Relaxed crystal structures

WCoP (P-62m), relaxed in r2SCAN:
{"group": "P-62m", "cell": {"a": 5.749, "c": 3.773}, "sites": [["W", "3g", 0.5906, 0, 0.5], ["Co", "3f", 0.2593, 0, 0], ["P", "2c", "1/3", "2/3", 0], ["P", "1b", 0, 0, 0.5]]}

ReFeP (P-62m), relaxed in r2SCAN:
{"group": "P-62m", "cell": {"a": 5.679, "c": 3.793}, "sites": [["Re", "3g", 0.5859, 0, 0.5], ["Fe", "3f", 0.2572, 0, 0], ["P", "2c", "1/3", "2/3", 0], ["P", "1b", 0, 0, 0.5]]}

ReFeP (P-62m), no spin, relaxed in r2SCAN:
{"group": "P-62m", "cell": {"a": 5.677, "c": 3.756}, "sites": [["Re", "3g", 0.5942, 0, 0.5], ["Fe", "3f", 0.2587, 0, 0], ["P", "2c", "1/3", "2/3", 0], ["P", "1b", 0, 0, 0.5]]}

ReRuP (P-62m), relaxed in r2SCAN:
{"group": "P-62m", "cell": {"a": 5.944, "c": 3.895}, "sites": [["Re", "3g", 0.6051, 0, 0.5], ["Ru", "3f", 0.2669, 0, 0], ["P", "2c", "1/3", "2/3", 0], ["P", "1b", 0, 0, 0.5]]}

WIrP (P-62m), no spin, relaxed in r2SCAN:
{"group": "P-62m", "cell": {"a": 6.036, "c": 3.989}, "sites": [["W", "3g", 0.6084, 0, 0.5], ["Ir", "3f", 0.2719, 0, 0], ["P", "2c", "1/3", "2/3", 0], ["P", "1b", 0, 0, 0.5]]}

TiRe2Co3P3 (Amm2), relaxed in r2SCAN:
{"group": "Amm2", "cell": {"a": 3.71, "b": 10.092, "c": 5.66}, "sites": [["Ti", "2b", 0.5, 0, 0.582], ["Re", "4e", 0.5, 0.2932, 0.7033], ["Co", "2a", 0, 0, 0.259], ["Co", "4d", 0, 0.1275, 0.873], ["P", "4d", 0, 0.3292, -0.0037], ["P", "2b", 0.5, 0, 0.0095]]}

MoCoP (P-62m), relaxed in r2SCAN:
{"group": "P-62m", "cell": {"a": 5.759, "c": 3.749}, "sites": [["Mo", "3g", 0.5908, 0, 0.5], ["Co", "3f", 0.2562, 0, 0], ["P", "2c", "1/3", "2/3", 0], ["P", "1b", 0, 0, 0.5]]}

MoRe3Co2P3 (Amm2), no spin, relaxed in r2SCAN:
{"group": "Amm2", "cell": {"a": 3.845, "b": 10.042, "c": 5.819}, "sites": [["Mo", "2b", 0.5, 0, 0.595], ["Re", "4e", 0.5, 0.2905, 0.6895], ["Re", "2a", 0, 0, 0.2661], ["Co", "4d", 0, 0.1305, 0.8787], ["P", "4d", 0, 0.3255, 0.016], ["P", "2b", 0.5, 0, 0.0004]]}

WMo2Co3P3 (Amm2), relaxed in r2SCAN:
{"group": "Amm2", "cell": {"a": 3.755, "b": 9.963, "c": 5.762}, "sites": [["W", "2b", 0.5, 0, 0.5907], ["Mo", "4e", 0.5, 0.2953, 0.7046], ["Co", "2a", 0, 0, 0.2592], ["Co", "4d", 0, 0.1279, 0.8712], ["P", "4d", 0, 0.3326, 0.0002], ["P", "2b", 0.5, 0, 0.0006]]}
